Relaxed structures: La2Ir4AlSn3

One point defect at a time was put into La2Ir4AlSn3: Sn vacancy (5-fold site); La vacancy; Al-on-Ir antisite (site 3 of 3). The perfect cell has 30 atoms. Its lattice was held, and the atoms relaxed.

La2Ir4AlSn3 (P-4m2), relaxed in r2SCAN+SOC:
{"group": "P-4m2", "cell": {"a": 4.399, "c": 10.961}, "sites": [["Al", "1c", 0.5, 0.5, 0.5], ["Ir", "1a", 0, 0, 0], ["Ir", "1b", 0.5, 0.5, 0], ["Ir", "2g", 0, 0.5, 0.6293], ["La", "2g", 0, 0.5, 0.254], ["Sn", "1d", 0, 0, 0.5], ["Sn", "2g", 0, 0.5, 0.8681]]}

A neutral Sn vacancy (5-fold site) in La2Ir4AlSn3 (P-4m2), 30-atom cell, relaxed in r2SCAN:
29
Lattice="4.4041 -4.4041 0 8.8082 4.4041 0 0 0 10.9469" pbc="T T T"
Ir 6.606 -2.202 0.043
Ir 4.404 0 0.033
Sn 2.157 -0.044 1.391
Sn 6.652 0.044 1.391
Sn 11.01 0 1.355
La 4.415 -2.192 2.682
La 4.393 2.192 2.682
La 8.808 2.202 2.839
Ir 11.01 0 4.003
Ir 2.176 -0.022 4.056
Ir 6.632 0.022 4.056
Sn 4.377 -4.361 5.5
Al 2.217 -2.214 5.493
Al 6.606 -2.202 5.517
Sn 4.404 0 5.492
Sn 8.835 -0.043 5.5
Al 6.591 2.214 5.493
Ir 8.808 2.202 6.876
Ir 4.394 -2.182 6.975
Ir 4.414 2.182 6.975
La 2.119 -0.097 8.286
La 11.01 0 8.277
La 6.689 0.097 8.286
Sn 4.332 -2.285 9.655
Sn 8.88 -2.119 9.655
Ir 8.832 0.326 10.782
Ir 6.918 2.224 10.788
Ir 10.699 2.18 10.788
Ir 8.784 4.079 10.782

A neutral Sn vacancy (5-fold site) in La2Ir4AlSn3 (P-4m2), 30-atom cell, relaxed in PBEsol:
29
Lattice="4.3611 -4.3611 0 8.7222 4.3611 0 0 0 10.9391" pbc="T T T"
Ir 6.542 -2.181 0.033
Ir 4.361 0 0.022
Sn 2.138 -0.043 1.401
Sn 6.585 0.043 1.401
Sn 10.903 0 1.351
La 4.365 -2.182 2.696
La 8.718 -2.179 2.696
La 8.722 2.181 2.803
Ir 2.14 -0.049 4.049
Ir 6.582 0.049 4.049
Ir 10.903 0 4
Al 6.542 -2.181 5.491
Sn 4.361 0 5.478
Sn 8.751 0.016 5.523
Al 6.547 2.199 5.52
Al 10.897 2.162 5.52
Sn 8.694 4.345 5.523
Ir 4.362 -2.177 6.957
Ir 4.36 2.177 6.957
Ir 8.722 2.181 7.051
La 2.133 -0.065 8.263
La 10.903 0 8.268
La 6.589 0.065 8.263
Sn 4.293 -2.264 9.623
Sn 8.791 -2.097 9.623
Ir 8.739 0.336 10.74
Ir 6.857 2.196 10.747
Ir 10.587 2.165 10.747
Ir 8.705 4.025 10.74

A neutral La vacancy in La2Ir4AlSn3 (P-4m2), 30-atom cell, relaxed in r2SCAN:
29
Lattice="4.4041 -4.4041 0 8.8082 4.4041 0 0 0 10.9469" pbc="T T T"
Ir 6.606 -2.202 0.065
Ir 4.404 0 0.084
Sn 2.092 -0.099 1.437
Sn 6.716 0.099 1.437
Sn 11.01 0 1.526
La 4.449 -2.143 2.724
La 4.359 2.143 2.724
Ir 2.311 0.027 4.068
Ir 6.497 -0.027 4.068
Ir 11.01 0 4.126
Sn 8.752 0.065 5.365
Al 6.616 2.206 5.436
Al 11.001 2.198 5.436
Sn 8.864 4.339 5.365
Al 6.606 -2.202 5.483
Sn 4.404 0 5.605
Ir 4.407 -2.302 6.887
Ir 8.806 -2.102 6.887
Ir 8.808 2.202 6.887
La 11.01 0 8.139
La 2.156 -0.003 8.213
La 6.653 0.003 8.213
Sn 4.422 -2.162 9.53
Sn 4.386 2.162 9.53
Sn 8.808 2.202 9.512
Ir 8.876 -0.01 10.901
Ir 13.145 0.01 10.901
Ir 11.013 2.135 10.912
Ir 6.603 2.269 10.912

A neutral La vacancy in La2Ir4AlSn3 (P-4m2), 30-atom cell, relaxed in PBEsol:
29
Lattice="4.3611 -4.3611 0 8.7222 4.3611 0 0 0 10.9391" pbc="T T T"
Ir 6.542 -2.181 0.075
Ir 4.361 0 0.112
Sn 2.054 -0.11 1.452
Sn 10.903 0 1.541
Sn 6.669 0.11 1.452
La 4.412 -2.118 2.71
La 4.31 2.118 2.71
Ir 2.382 0.008 4.062
Ir 6.34 -0.008 4.062
Ir 10.903 0 4.117
Sn 0.094 -0.093 5.297
Sn 8.628 0.093 5.297
Al 2.206 -2.2 5.445
Al 6.517 2.2 5.445
Al 6.542 -2.181 5.463
Sn 4.361 0 5.722
Ir 4.399 -2.353 6.894
Ir 8.684 -2.008 6.894
Ir 8.722 2.181 6.871
La 10.903 0 8.109
La 2.105 0.006 8.229
La 6.617 -0.006 8.229
Sn 4.377 -2.12 9.513
Sn 4.345 2.12 9.513
Sn 8.722 2.181 9.48
Ir 8.795 -0.014 10.878
Ir 13.01 0.014 10.878
Ir 10.902 2.108 10.899
Ir 6.543 2.253 10.899

A neutral Al-on-Ir antisite (site 3 of 3) in La2Ir4AlSn3 (P-4m2), 30-atom cell, relaxed in r2SCAN:
30
Lattice="4.4041 -4.4041 0 8.8082 4.4041 0 0 0 10.9469" pbc="T T T"
Ir 4.404 -4.345 0.04
Ir 2.267 -2.205 0.04
Ir 8.808 -0.059 0.04
Ir 6.541 2.205 0.04
Sn 2.224 0.016 1.436
Sn 6.584 -0.016 1.436
Sn 11.01 0 1.484
La 8.808 2.202 2.699
La 4.415 -2.209 2.768
La 8.798 -2.195 2.768
Ir 2.217 -0.039 4.048
Ir 6.591 0.039 4.048
Ir 11.01 0 4.099
Al 2.311 -2.215 5.431
Al 6.606 -2.202 5.439
Al 6.497 2.215 5.431
Sn 4.404 0 5.483
Sn 8.78 0.036 5.471
Sn 8.836 4.368 5.471
Ir 4.445 -2.224 6.855
Ir 8.767 -2.18 6.855
Al 8.808 2.202 7.026
La 2.253 0.024 8.143
La 6.555 -0.024 8.143
La 11.01 0 8.139
Sn 4.408 -2.208 9.46
Sn 8.804 -2.196 9.46
Sn 8.808 2.202 9.681
Ir 6.606 -2.202 10.915
Ir 4.404 0 10.908

A neutral Al-on-Ir antisite (site 3 of 3) in La2Ir4AlSn3 (P-4m2), 30-atom cell, relaxed in PBEsol:
30
Lattice="4.3611 -4.3611 0 8.7222 4.3611 0 0 0 10.9391" pbc="T T T"
Ir 4.369 -4.292 0.042
Ir 2.254 -2.176 0.041
Ir 8.715 -0.069 0.042
Ir 6.468 2.176 0.041
Sn 2.21 0.024 1.451
Sn 6.513 -0.024 1.451
Sn 10.903 0 1.484
La 8.722 2.181 2.673
La 4.365 -2.193 2.774
La 8.718 -2.168 2.774
Ir 2.196 -0.041 4.041
Ir 6.526 0.041 4.041
Ir 10.903 0 4.08
Al 2.278 -2.197 5.43
Al 6.542 -2.181 5.426
Al 6.444 2.197 5.43
Sn 4.361 0 5.485
Sn 8.698 0.054 5.468
Sn 8.747 4.307 5.468
Ir 4.403 -2.212 6.85
Ir 8.68 -2.149 6.85
Al 8.722 2.181 7.046
La 2.228 0.024 8.138
La 6.495 -0.024 8.138
La 10.903 0 8.147
Sn 4.367 -2.183 9.433
Sn 8.717 -2.178 9.433
Sn 8.722 2.181 9.674
Ir 6.542 -2.181 10.901
Ir 4.361 0 10.896

A neutral Al-on-Ir antisite (site 3 of 3) in La2Ir4AlSn3 (P-4m2), 30-atom cell, relaxed in r2SCAN+SOC:
30
Lattice="4.3995 -4.3995 0 8.799 4.3995 0 0 0 10.9615" pbc="T T T"
Ir 4.396 -4.343 0.038
Ir 2.263 -2.206 0.038
Ir 8.802 -0.057 0.038
Ir 6.536 2.206 0.038
Sn 2.218 0.012 1.441
Sn 6.581 -0.012 1.441
Sn 10.999 0 1.492
La 8.799 2.2 2.71
La 4.413 -2.205 2.771
La 8.786 -2.195 2.771
Ir 2.216 -0.037 4.05
Ir 6.583 0.037 4.05
Ir 10.999 0 4.106
Al 2.314 -2.21 5.436
Al 6.599 -2.2 5.447
Al 6.485 2.21 5.436
Sn 0.03 -0.031 5.476
Sn 4.399 0 5.491
Sn 8.769 0.031 5.476
Ir 4.442 -2.221 6.871
Ir 8.757 -2.179 6.871
Al 8.799 2.2 7.029
La 10.999 0 8.146
La 2.249 0.022 8.154
La 6.55 -0.022 8.154
Sn 4.404 -2.206 9.473
Sn 8.795 -2.194 9.473
Sn 8.799 2.2 9.684
Ir 6.599 -2.2 10.934
Ir 4.399 0 10.927
